Relaxed structures from a DFT study of a Si dangling bond (backed by three O) near the interface of SiO2 on Si0.75Ge0.25(001) strained to Si

They can include metastable forms and reference structures, such as a clean host or a free molecule. Learned potentials proposed many of the starting structures, and made any amorphous part.

A reaction's end (ClGe20H7O70Si113), relaxed in r2SCAN:
211
Lattice="10.8886 0 0 0 10.8886 0 0.5327 0.1803 30.2467" pbc="T T T"
O 2.846 8.216 0.137
O 8.338 2.731 0.251
Si 1.257 1.2 0.613
Si 4.41 4.173 0.627
Si 1.672 7.132 0.586
Si 3.975 9.316 0.651
Si 7.275 1.587 0.785
Si 9.461 3.795 0.833
Si 7.462 7.378 0.782
Si 9.12 9.121 0.768
Si 2.819 5.446 1.848
Si 2.824 0.042 1.94
Si 5.679 2.795 2.034
Si 8.336 5.526 1.979
Si 0.1 8.223 1.953
Si 5.602 8.204 1.966
Si 0.079 2.58 2.118
Si 8.297 10.869 2.126
Si 4.211 1.418 3.299
Si 1.508 4.063 3.288
Si 4.207 6.789 3.272
Si 1.479 9.562 3.335
Si 7.004 4.157 3.396
Si 9.714 6.819 3.372
Si 6.857 9.565 3.427
Si 9.643 1.297 3.514
Si 2.881 2.769 4.697
Ge 0.149 5.406 4.742
Ge 5.542 5.454 4.746
Si 2.873 8.184 4.657
Si 8.309 8.195 4.713
Ge 5.498 0.038 4.783
Si 8.324 2.765 4.772
Ge 0.14 10.831 4.838
Ge 1.532 1.405 6.148
Ge 1.541 6.831 6.121
Ge 6.954 6.847 6.146
Si 4.156 9.512 6.142
Ge 6.938 1.416 6.165
Si 4.197 4.082 6.151
Si 9.669 4.068 6.175
Si 9.622 9.486 6.188
Si 5.556 2.761 7.545
Si 2.875 5.449 7.537
Si 8.31 5.435 7.522
Si 5.549 8.201 7.525
Si 11.011 8.153 7.527
Si 2.849 10.881 7.535
Si 8.297 10.891 7.541
Si 0.133 2.731 7.553
Si 4.194 1.385 8.872
Si 9.643 1.374 8.914
Si 1.519 4.073 8.893
Si 6.955 4.087 8.899
Si 4.21 6.834 8.907
Si 9.658 6.795 8.883
Si 1.482 9.516 8.887
Si 6.922 9.539 8.893
Si 8.299 8.164 10.221
Si 2.887 2.741 10.271
Si 8.304 2.748 10.293
Ge 5.576 5.441 10.291
Ge 11.008 5.404 10.273
Si 2.854 8.201 10.276
Ge 5.53 10.911 10.271
Ge 10.997 10.86 10.295
Si 9.599 9.472 11.649
Ge 1.537 1.371 11.68
Ge 6.896 1.416 11.705
Si 4.222 4.07 11.696
Si 9.66 4.063 11.707
Ge 1.518 6.792 11.676
Ge 6.98 6.832 11.7
Si 4.17 9.567 11.685
Si 10.938 8.1 13.012
Si 5.559 8.235 13.002
Si 8.226 10.822 12.99
Si 11.042 2.716 13.053
Si 2.913 5.431 13.074
Si 8.338 5.43 13.101
Si 2.861 10.903 13.137
Si 5.54 2.782 13.164
Si 9.608 1.285 14.256
Si 1.421 9.428 14.318
Si 1.557 4.054 14.416
Si 4.269 6.884 14.378
Si 6.884 9.524 14.434
Si 6.98 4.132 14.509
Si 9.65 6.796 14.507
Si 4.187 1.419 14.563
Si 10.898 10.746 15.591
Si 8.379 2.648 15.709
Si 2.804 8.156 15.707
Ge 11.091 5.404 15.83
Ge 5.77 5.735 15.847
Si 8.275 8.216 15.813
Ge 5.582 10.916 15.907
Si 3.026 2.968 15.953
O 1.076 0.89 16.29
Si 10.081 3.605 16.999
Si 4.206 4.6 17.09
Si 1.812 6.575 17.135
Si 3.959 9.613 17.095
Si 9.422 9.752 17.109
Si 7.3 1.159 17.158
Si 0.816 1.988 17.456
O 2.321 2.613 17.454
Ge 6.939 7.172 17.505
O 3.026 5.604 17.656
O 8.371 10.903 17.656
H 3.029 10.538 17.801
O 5.017 3.979 18.357
H 9.644 3.977 18.356
O 9.993 8.967 18.434
O 6.801 2.009 18.459
O 1.102 7.217 18.451
Si 5.337 8.558 18.609
O 0.333 1.163 18.764
Si 6.316 3.405 19.12
O 7.545 4.473 19.161
O 9.589 6.418 19.2
Si 10.631 7.674 19.19
Si 8.008 6.026 19.392
O 5.947 9.839 19.457
O 4.732 7.529 19.745
Si 10.93 1.202 20.354
O 5.837 3.112 20.618
O 9.337 1.139 20.7
O 11.034 8.133 20.685
O 0.665 2.585 20.876
O 4.665 0.777 21.011
O 7.74 6.334 20.977
Si 5.649 10.391 20.959
O 0.716 10.759 20.999
O 3.25 2.938 21.249
Si 4.538 7.661 21.355
Si 4.714 2.329 21.472
O 1.593 4.955 21.57
O 7.051 10.859 21.584
O 3.012 7.27 21.707
Si 10.953 9.424 21.662
Si 1.769 3.339 21.772
O 4.93 9.182 21.773
Si 8.604 0.245 21.851
O 9.376 9.714 21.928
O 5.489 6.645 22.166
Si 6.989 6.108 22.404
Si 2.304 6.06 22.516
O 6.975 4.549 22.866
O 5.213 2.51 23.004
O 0.817 9.129 23.049
O 8.732 1.018 23.257
O 1.477 2.855 23.283
O 3.455 5.236 23.31
O 1.292 6.634 23.624
O 7.637 6.974 23.609
Si 6.194 3.5 23.834
H 1.943 3.256 24.023
Si 0.654 8.005 24.205
O 9.978 7.729 24.412
Si 8.106 1.239 24.72
O 7.201 2.581 24.699
Si 3.906 5.146 24.847
O 5.31 4.36 24.887
Si 8.558 7.224 24.916
O 7.22 10.82 25.136
Cl 2.585 10.901 25.242
O 2.719 4.269 25.538
O 4.068 6.611 25.494
O 1.317 8.418 25.591
O 9.343 1.48 25.733
O 8.712 5.821 25.731
O 7.955 8.373 25.9
O 5.443 8.876 25.95
Si 6.899 9.578 26.135
O 0.759 2.736 26.455
Si 4.516 7.704 26.603
Si 2.033 9.466 26.654
Si 2.054 3.61 26.848
Si 10.141 2.269 26.887
O 9.323 3.636 27.227
Si 8.977 5.225 27.211
O 3.214 8.442 27.21
O 3.196 2.655 27.51
H 3.176 0.756 27.585
O 5.366 4.195 27.649
O 0.741 9.845 27.595
O 6.955 10.223 27.635
O 5.364 6.877 27.735
O 1.701 4.796 27.876
O 10.23 6.042 27.872
O 5.407 1.491 28.034
O 2.956 10.788 27.984
O 10.294 1.224 28.122
O 7.628 5.467 28.07
Si 4.621 2.892 28.253
Si 6.04 5.524 28.322
H 3.745 10.438 28.43
Si 6.224 0.26 28.732
Si 10.913 10.733 28.742
Si 0.605 5.57 28.777
O 9.79 9.776 29.431
O 1.389 6.787 29.498
O 5.146 10.201 29.527
H 7.708 7.358 29.59
O 7.279 0.933 29.727
O 4.38 3.208 29.822
O 10.911 4.517 29.847
H 2.327 2.307 29.858
O 5.767 5.431 29.927
O 0.928 0.253 30.032

A reaction's end (ClGe20H7O70Si113), relaxed in r2SCAN:
211
Lattice="10.8886 0 0 0 10.8886 0 0.5327 0.1803 30.2467" pbc="T T T"
O 2.8 8.178 0.155
O 8.319 2.68 0.251
Si 4.38 4.101 0.644
Si 1.643 7.081 0.598
Si 3.925 9.296 0.632
Si 1.259 1.242 0.709
Si 7.238 1.542 0.77
Si 9.431 3.754 0.837
Si 7.43 7.351 0.772
Si 9.107 9.081 0.773
Si 2.798 5.403 1.856
Si 2.815 0.019 1.97
Si 5.664 2.749 2.05
Si 8.309 5.5 1.969
Si 0.079 8.183 1.965
Si 5.564 8.185 1.95
Si 8.272 10.834 2.115
Si 0.039 2.588 2.176
Si 4.2 1.386 3.326
Si 1.488 4.054 3.321
Si 4.189 6.761 3.267
Si 1.455 9.535 3.342
Si 6.983 4.131 3.395
Si 9.686 6.786 3.376
Si 6.831 9.534 3.419
Si 9.604 1.263 3.524
Si 2.864 2.746 4.711
Ge 5.524 5.432 4.744
Si 2.856 8.159 4.657
Si 8.284 8.171 4.711
Si 8.299 2.743 4.78
Ge 0.127 5.396 4.762
Ge 0.116 10.805 4.842
Ge 5.491 10.898 4.795
Ge 1.523 6.821 6.131
Ge 6.933 6.827 6.146
Si 4.138 9.488 6.144
Ge 1.509 1.383 6.151
Ge 6.918 1.398 6.177
Si 9.648 4.048 6.181
Si 4.179 4.066 6.155
Si 9.598 9.464 6.189
Si 5.538 2.749 7.549
Si 2.86 5.436 7.54
Si 8.293 5.421 7.523
Si 10.993 8.144 7.531
Si 5.533 8.184 7.527
Si 2.833 10.865 7.535
Si 8.283 10.876 7.545
Si 11.005 2.715 7.557
Si 4.175 1.374 8.871
Si 9.628 1.361 8.916
Si 1.504 4.061 8.892
Si 6.938 4.077 8.9
Si 4.195 6.821 8.909
Si 9.641 6.784 8.882
Si 1.465 9.507 8.888
Si 6.906 9.527 8.893
Si 8.287 8.158 10.22
Si 2.873 2.734 10.271
Si 8.291 2.741 10.289
Ge 5.564 5.434 10.292
Ge 10.996 5.398 10.269
Si 2.842 8.195 10.271
Ge 5.518 10.907 10.268
Ge 10.985 10.854 10.297
Si 9.585 9.469 11.648
Ge 1.523 1.368 11.681
Ge 6.884 1.413 11.702
Si 4.21 4.062 11.694
Si 9.646 4.06 11.7
Ge 1.506 6.789 11.67
Ge 6.968 6.829 11.698
Si 4.156 9.565 11.678
Si 11.027 2.718 13.047
Si 10.932 8.102 13.005
Si 5.55 8.241 12.993
Si 8.216 10.825 12.989
Si 2.905 5.432 13.065
Si 8.33 5.429 13.095
Si 2.853 10.903 13.132
Si 5.532 2.779 13.162
Si 9.595 1.293 14.256
Si 1.412 9.432 14.312
Si 1.543 4.06 14.402
Si 4.262 6.891 14.363
Si 6.868 9.534 14.431
Si 6.972 4.135 14.503
Si 9.644 6.8 14.496
Si 4.18 1.415 14.561
Si 10.895 10.759 15.584
Si 8.364 2.654 15.712
Si 2.801 8.161 15.694
Ge 11.084 5.412 15.819
Ge 5.771 5.754 15.829
Si 8.272 8.228 15.792
Si 3.019 2.979 15.928
Ge 5.569 10.918 15.921
O 1.077 0.889 16.297
Si 10.077 3.614 16.985
Si 4.207 4.61 17.055
Si 1.815 6.577 17.115
Si 3.949 9.599 17.107
Si 9.415 9.765 17.088
Si 7.29 1.167 17.172
Si 0.818 2.008 17.443
O 2.323 2.633 17.433
Ge 6.951 7.186 17.486
O 3.031 5.61 17.639
O 8.37 10.913 17.653
H 3.017 10.519 17.815
O 5.027 3.971 18.303
H 9.659 3.981 18.349
O 1.118 7.228 18.433
O 9.999 8.973 18.4
O 6.807 2.014 18.484
Si 5.368 8.573 18.61
O 0.337 1.219 18.77
Si 6.319 3.433 19.1
O 7.556 4.492 19.116
O 9.608 6.429 19.178
Si 10.644 7.688 19.16
Si 8.025 6.04 19.364
O 5.966 9.9 19.399
O 4.853 7.545 19.793
Si 10.948 1.303 20.36
O 5.816 3.223 20.602
O 11.054 8.176 20.646
O 9.359 1.295 20.73
O 0.711 2.691 20.839
O 4.658 0.88 20.884
Si 5.661 10.504 20.879
O 7.765 6.335 20.952
O 0.684 10.829 20.999
O 3.257 3.028 21.349
Si 4.656 7.743 21.399
O 7.034 0.17 21.493
Si 4.725 2.397 21.464
O 1.644 5.09 21.573
Si 10.88 9.48 21.588
O 5.018 9.285 21.736
O 9.287 9.76 21.733
Si 8.59 0.332 21.794
Si 1.762 3.463 21.788
O 3.128 7.355 21.756
O 5.614 6.783 22.277
Si 7.098 6.161 22.424
Si 2.384 6.156 22.545
O 7.039 4.609 22.905
O 5.308 2.54 22.969
O 0.61 9.185 23.033
O 8.748 0.946 23.274
O 1.325 3.059 23.285
O 3.495 5.28 23.341
Cl 3.101 0.241 23.431
O 7.898 6.999 23.563
O 1.409 6.781 23.668
Si 6.257 3.522 23.83
H 1.876 3.314 24.031
Si 0.709 8.124 24.229
H 3.072 0.211 24.741
Si 8.098 1.199 24.722
O 7.256 2.582 24.688
O 10.144 7.709 24.754
O 5.352 4.351 24.893
Si 3.937 5.115 24.874
Si 8.642 7.218 24.985
O 7.172 10.807 25.144
O 2.761 4.199 25.538
O 1.519 8.79 25.45
O 4.052 6.554 25.583
O 9.333 1.393 25.752
O 8.669 5.792 25.776
O 7.943 8.369 25.896
O 5.423 8.82 25.965
Si 6.867 9.557 26.142
O 0.768 2.668 26.381
O 2.963 10.791 26.37
Si 4.549 7.643 26.67
Si 2.036 3.559 26.828
Si 2.163 9.428 26.777
H 2.951 0.699 26.918
Si 10.164 2.202 26.864
O 9.362 3.574 27.215
Si 8.961 5.151 27.233
O 3.242 8.342 27.335
O 3.12 2.572 27.54
O 6.916 10.184 27.645
O 5.272 4.151 27.659
O 1.645 4.751 27.833
O 5.431 6.826 27.77
O 10.188 5.994 27.911
O 1.032 9.831 27.856
O 5.358 1.444 27.997
O 10.38 1.155 28.094
O 7.61 5.304 28.103
Si 4.56 2.82 28.26
Si 6.025 5.432 28.346
Si 6.146 0.217 28.726
Si 0.579 5.507 28.787
Si 10.98 10.722 28.83
O 9.836 9.748 29.439
O 1.372 6.716 29.508
O 5.087 10.179 29.533
H 7.687 7.313 29.579
O 7.212 0.914 29.712
O 4.362 3.131 29.837
O 10.906 4.436 29.849
H 2.301 2.344 29.935
O 5.748 5.352 29.948
O 0.928 0.293 30.131

A reaction's end (ClGe20H7O70Si113), relaxed in r2SCAN:
211
Lattice="10.8886 0 0 0 10.8886 0 0.5327 0.1803 30.2467" pbc="T T T"
O 2.816 8.21 0.145
O 8.338 2.718 0.247
Si 1.657 7.118 0.598
Si 3.937 9.332 0.624
Si 1.288 1.291 0.719
Si 4.416 4.13 0.666
Si 7.255 1.578 0.763
Si 9.456 3.788 0.83
Si 7.46 7.387 0.769
Si 9.144 9.114 0.764
Si 2.815 5.432 1.853
Si 5.584 8.217 1.94
Si 2.833 0.047 1.975
Si 8.334 5.531 1.968
Si 0.103 8.217 1.976
Si 5.696 2.777 2.068
Si 8.294 10.864 2.101
Si 0.056 2.623 2.182
Si 4.223 1.41 3.33
Si 1.509 4.084 3.324
Si 4.21 6.79 3.262
Si 7.015 4.16 3.404
Si 9.71 6.814 3.379
Si 1.479 9.564 3.351
Si 6.855 9.561 3.41
Si 9.621 1.29 3.522
Si 2.885 2.77 4.712
Ge 5.544 5.458 4.743
Si 2.88 8.182 4.66
Si 8.304 8.196 4.71
Ge 5.515 0.03 4.795
Si 8.323 2.766 4.787
Ge 0.148 5.421 4.767
Ge 0.132 10.832 4.844
Ge 1.547 6.842 6.135
Ge 6.955 6.848 6.147
Si 4.164 9.508 6.146
Ge 1.53 1.404 6.153
Ge 6.941 1.417 6.179
Si 4.202 4.087 6.157
Si 9.674 4.067 6.186
Si 9.619 9.485 6.191
Si 8.313 5.437 7.524
Si 2.881 5.453 7.543
Si 5.554 8.201 7.53
Si 11.014 8.161 7.534
Si 2.854 10.881 7.535
Si 8.303 10.892 7.548
Si 0.138 2.732 7.562
Si 5.558 2.765 7.552
Si 4.196 1.387 8.874
Si 9.65 1.375 8.919
Si 1.526 4.075 8.897
Si 6.96 4.09 8.903
Si 4.217 6.836 8.912
Si 9.663 6.797 8.885
Si 1.488 9.52 8.891
Si 6.927 9.54 8.897
Si 8.306 8.167 10.222
Si 2.894 2.744 10.274
Si 8.311 2.751 10.295
Ge 5.584 5.444 10.294
Ge 11.015 5.407 10.274
Si 2.862 8.205 10.277
Ge 5.536 10.915 10.272
Ge 11.006 10.864 10.3
Si 9.607 9.475 11.648
Ge 1.545 1.375 11.684
Ge 6.904 1.418 11.705
Si 4.231 4.072 11.696
Si 9.669 4.066 11.708
Ge 1.527 6.795 11.675
Ge 6.989 6.835 11.701
Si 4.178 9.571 11.686
Si 10.948 8.105 13.008
Si 5.569 8.239 13.001
Si 8.238 10.826 12.99
Si 11.051 2.72 13.054
Si 2.923 5.433 13.072
Si 8.348 5.433 13.1
Si 2.87 10.907 13.138
Si 5.549 2.785 13.162
Si 9.62 1.287 14.258
Si 1.429 9.432 14.316
Si 1.567 4.058 14.415
Si 4.28 6.888 14.374
Si 6.896 9.528 14.432
Si 6.99 4.133 14.505
Si 9.664 6.799 14.501
Si 4.197 1.424 14.561
Si 10.911 10.749 15.595
Si 8.389 2.652 15.708
Si 2.812 8.158 15.699
Ge 11.103 5.409 15.826
Ge 5.783 5.737 15.84
Si 8.293 8.219 15.806
Ge 5.595 10.924 15.902
Si 3.036 2.973 15.951
O 1.087 0.887 16.306
Si 10.091 3.613 16.994
Si 4.219 4.605 17.084
Si 1.825 6.577 17.129
Si 3.97 9.615 17.078
Si 9.434 9.754 17.108
Si 7.313 1.162 17.157
Si 0.826 2 17.457
O 2.332 2.622 17.453
Ge 6.965 7.166 17.492
O 3.039 5.607 17.653
O 8.385 10.907 17.656
H 3.049 10.533 17.805
O 5.034 3.982 18.348
H 9.658 3.984 18.353
O 1.115 7.219 18.447
O 10.005 8.97 18.437
O 6.819 2.013 18.461
Si 5.363 8.556 18.569
O 0.34 1.196 18.778
Si 6.334 3.414 19.111
O 7.562 4.48 19.16
O 9.603 6.422 19.209
Si 10.646 7.675 19.186
Si 8.022 6.033 19.399
O 5.98 9.852 19.399
O 4.766 7.524 19.702
Si 10.932 1.221 20.363
O 5.854 3.127 20.611
O 9.338 1.152 20.712
O 11.058 8.133 20.683
O 0.669 2.588 20.916
Si 5.657 10.406 20.89
O 4.672 0.794 20.958
O 7.759 6.331 20.991
O 0.716 10.767 20.996
O 3.261 2.96 21.226
Si 4.528 7.654 21.308
Si 4.723 2.34 21.445
O 3.002 7.2 21.592
Si 10.945 9.431 21.64
O 7.044 10.863 21.561
O 1.582 4.933 21.682
O 4.907 9.199 21.677
Si 8.598 0.237 21.84
Si 1.791 3.32 21.812
O 9.364 9.7 21.887
O 5.493 6.671 22.139
Si 6.978 6.112 22.404
Si 2.339 6.074 22.548
O 6.955 4.551 22.862
O 5.212 2.494 22.984
O 0.804 9.166 23.047
O 8.737 0.96 23.27
O 1.57 2.754 23.306
O 3.502 5.291 23.359
H 3.161 9.378 23.412
O 7.593 6.968 23.638
O 1.343 6.686 23.657
Si 6.191 3.482 23.823
O 3.519 8.655 23.938
H 1.986 3.185 24.061
Si 0.627 8.025 24.187
O 9.96 7.688 24.345
H 4.367 8.989 24.252
Si 8.095 1.206 24.724
O 7.208 2.556 24.667
O 5.321 4.312 24.903
Si 3.919 5.103 24.898
Si 8.552 7.211 24.92
O 7.193 10.793 25.141
O 2.727 4.189 25.524
O 1.139 8.538 25.624
Cl 2.818 0.154 25.739
O 8.716 5.817 25.746
O 4.075 6.505 25.661
O 9.317 1.448 25.754
O 8 8.382 25.915
O 5.477 8.796 25.951
Si 6.91 9.559 26.164
O 0.725 2.745 26.419
Si 2.033 9.393 26.649
Si 4.536 7.667 26.676
Si 10.132 2.258 26.886
Si 2.014 3.611 26.855
O 9.308 3.62 27.238
Si 8.943 5.206 27.23
O 3.227 8.455 27.226
O 3.091 2.694 27.629
O 6.913 10.215 27.65
O 5.261 4.216 27.681
O 1.618 4.865 27.785
O 1.085 9.948 27.829
O 10.151 6.049 27.938
O 5.37 6.907 27.851
O 5.364 1.5 27.978
O 10.339 1.2 28.105
O 7.575 5.414 28.057
Si 4.556 2.871 28.274
Si 6.001 5.499 28.368
Si 6.141 0.274 28.717
Si 0.566 5.57 28.783
Si 11.008 10.788 28.82
O 9.897 9.771 29.43
O 1.359 6.775 29.515
O 5.091 10.231 29.53
H 7.721 7.342 29.578
O 7.217 0.963 29.701
O 10.931 4.471 29.841
O 4.431 3.143 29.868
H 2.354 2.413 29.981
O 5.779 5.392 29.976
O 0.945 0.37 30.121

A reaction's end (ClGe20H7O70Si113), relaxed in r2SCAN:
211
Lattice="10.8886 0 0 0 10.8886 0 0.5327 0.1803 30.2467" pbc="T T T"
O 2.802 8.186 0.154
O 8.315 2.688 0.266
Si 4.383 4.1 0.635
Si 1.647 7.085 0.595
Si 3.929 9.303 0.629
Si 1.26 1.26 0.714
Si 7.238 1.547 0.785
Si 7.432 7.357 0.773
Si 9.111 9.086 0.772
Si 9.418 3.766 0.861
Si 2.802 5.404 1.85
Si 2.817 0.028 1.966
Si 8.299 5.509 1.985
Si 0.081 8.185 1.964
Si 5.565 8.191 1.952
Si 5.661 2.755 2.056
Si 8.276 10.836 2.12
Si 10.925 2.596 2.185
Si 4.199 1.39 3.329
Si 1.491 4.061 3.322
Si 4.19 6.764 3.266
Si 1.457 9.54 3.339
Si 6.976 4.136 3.405
Si 9.687 6.793 3.381
Si 6.834 9.537 3.421
Si 9.606 1.266 3.53
Si 2.865 2.75 4.713
Si 2.857 8.163 4.655
Si 8.286 8.176 4.716
Si 8.298 2.746 4.784
Ge 0.13 5.401 4.764
Ge 5.519 5.438 4.751
Ge 0.119 10.807 4.844
Ge 5.492 10.902 4.796
Ge 1.525 6.826 6.132
Ge 6.934 6.83 6.149
Si 4.14 9.491 6.144
Ge 1.51 1.386 6.153
Ge 6.919 1.401 6.179
Si 4.178 4.069 6.16
Si 9.65 4.051 6.182
Si 9.6 9.468 6.193
Si 2.859 5.44 7.542
Si 8.294 5.423 7.524
Si 10.995 8.146 7.533
Si 5.534 8.187 7.529
Si 2.834 10.867 7.535
Si 8.284 10.879 7.547
Si 11.005 2.718 7.558
Si 5.538 2.752 7.552
Si 4.176 1.376 8.872
Si 9.629 1.363 8.918
Si 1.504 4.063 8.894
Si 6.94 4.079 8.901
Si 4.196 6.824 8.911
Si 9.643 6.786 8.883
Si 1.467 9.509 8.889
Si 6.907 9.529 8.895
Si 8.288 8.159 10.22
Si 2.874 2.735 10.271
Si 8.292 2.742 10.291
Ge 5.566 5.435 10.293
Ge 10.997 5.399 10.271
Si 2.843 8.197 10.273
Ge 5.519 10.908 10.269
Ge 10.987 10.856 10.298
Si 9.587 9.47 11.648
Ge 1.525 1.369 11.681
Ge 6.885 1.414 11.702
Si 4.212 4.063 11.695
Si 9.648 4.061 11.702
Ge 1.508 6.789 11.671
Ge 6.971 6.83 11.698
Si 4.158 9.566 11.678
Si 11.03 2.719 13.047
Si 10.933 8.101 13.005
Si 5.552 8.241 12.993
Si 8.217 10.825 12.988
Si 2.906 5.432 13.066
Si 8.331 5.43 13.095
Si 2.854 10.903 13.133
Si 5.533 2.78 13.163
Si 9.597 1.292 14.253
Si 1.415 9.431 14.311
Si 1.545 4.058 14.403
Si 4.265 6.891 14.363
Si 6.87 9.534 14.431
Si 6.974 4.136 14.503
Si 9.645 6.799 14.497
Si 4.181 1.415 14.561
Si 10.896 10.757 15.58
Si 8.368 2.654 15.71
Si 2.805 8.161 15.694
Ge 11.086 5.41 15.819
Ge 5.773 5.754 15.829
Si 8.272 8.228 15.793
Si 3.021 2.976 15.931
Ge 5.571 10.918 15.919
O 1.079 0.89 16.288
Si 10.08 3.613 16.986
Si 4.209 4.608 17.055
Si 1.819 6.576 17.111
Si 3.951 9.601 17.107
Si 9.418 9.765 17.086
Si 7.293 1.167 17.167
Si 0.819 2.002 17.439
O 2.324 2.627 17.436
Ge 6.947 7.19 17.488
O 3.032 5.607 17.638
O 8.371 10.911 17.652
H 3.017 10.523 17.811
O 5.03 3.971 18.304
H 9.663 3.976 18.352
O 1.121 7.227 18.428
O 10.003 8.974 18.399
O 6.812 2.015 18.479
Si 5.362 8.573 18.615
O 0.331 1.199 18.758
Si 6.326 3.433 19.095
O 7.56 4.495 19.112
O 9.609 6.429 19.171
Si 10.646 7.687 19.154
Si 8.025 6.043 19.362
O 5.961 9.892 19.417
O 4.835 7.545 19.792
Si 10.941 1.289 20.347
O 5.829 3.217 20.598
O 11.059 8.169 20.64
O 9.352 1.27 20.718
O 0.715 2.673 20.824
O 4.662 0.876 20.907
O 7.768 6.341 20.949
Si 5.649 10.489 20.899
O 0.685 10.825 21.004
O 3.26 3.018 21.313
Si 4.631 7.732 21.398
O 7.03 0.133 21.521
Si 4.732 2.402 21.458
O 1.602 5.056 21.642
Si 10.888 9.468 21.587
O 3.109 7.317 21.746
O 4.969 9.282 21.745
O 9.295 9.743 21.741
Si 8.591 0.312 21.795
Si 1.769 3.435 21.789
O 5.613 6.791 22.268
Si 7.094 6.166 22.419
Si 2.386 6.128 22.576
O 7.038 4.613 22.891
O 5.303 2.547 22.966
O 0.634 9.173 23.026
O 8.768 0.939 23.267
O 1.441 3.067 23.326
O 3.53 5.28 23.34
Cl 2.998 0.337 23.512
H 1.744 2.197 23.623
O 7.891 7.002 23.564
O 1.431 6.778 23.702
Si 6.261 3.528 23.825
Si 0.716 8.121 24.234
Si 8.118 1.206 24.714
O 7.272 2.584 24.666
O 10.143 7.716 24.737
H 3.052 0.204 24.84
O 5.373 4.351 24.898
Si 3.96 5.128 24.878
Si 8.644 7.22 24.981
O 7.196 10.817 25.151
O 4.121 6.597 25.531
O 1.509 8.809 25.456
O 2.806 4.289 25.621
O 9.359 1.407 25.735
O 8.678 5.795 25.772
O 7.953 8.372 25.898
O 5.439 8.858 25.989
Si 6.893 9.571 26.154
O 0.792 2.663 26.366
O 2.979 10.786 26.363
Si 4.575 7.652 26.66
Si 2.053 3.567 26.825
Si 2.172 9.421 26.784
H 2.981 0.699 26.908
Si 10.189 2.211 26.854
O 9.384 3.579 27.209
Si 8.975 5.154 27.229
O 3.253 8.332 27.323
O 3.134 2.555 27.525
O 5.291 4.144 27.657
O 6.955 10.196 27.658
O 5.445 6.823 27.762
O 1.634 4.704 27.885
O 10.203 6 27.902
O 1.06 9.841 27.872
O 5.373 1.439 27.991
O 10.392 1.157 28.081
O 7.624 5.305 28.102
Si 4.57 2.815 28.25
Si 6.037 5.429 28.34
Si 6.161 0.22 28.73
Si 0.578 5.507 28.799
Si 10.99 10.733 28.833
O 9.848 9.755 29.438
O 1.379 6.723 29.503
O 5.099 10.175 29.527
H 7.69 7.311 29.582
O 7.213 0.921 29.726
O 4.371 3.126 29.828
H 2.3 2.367 29.944
O 10.88 4.471 29.88
O 5.754 5.352 29.942
O 0.927 0.313 30.137
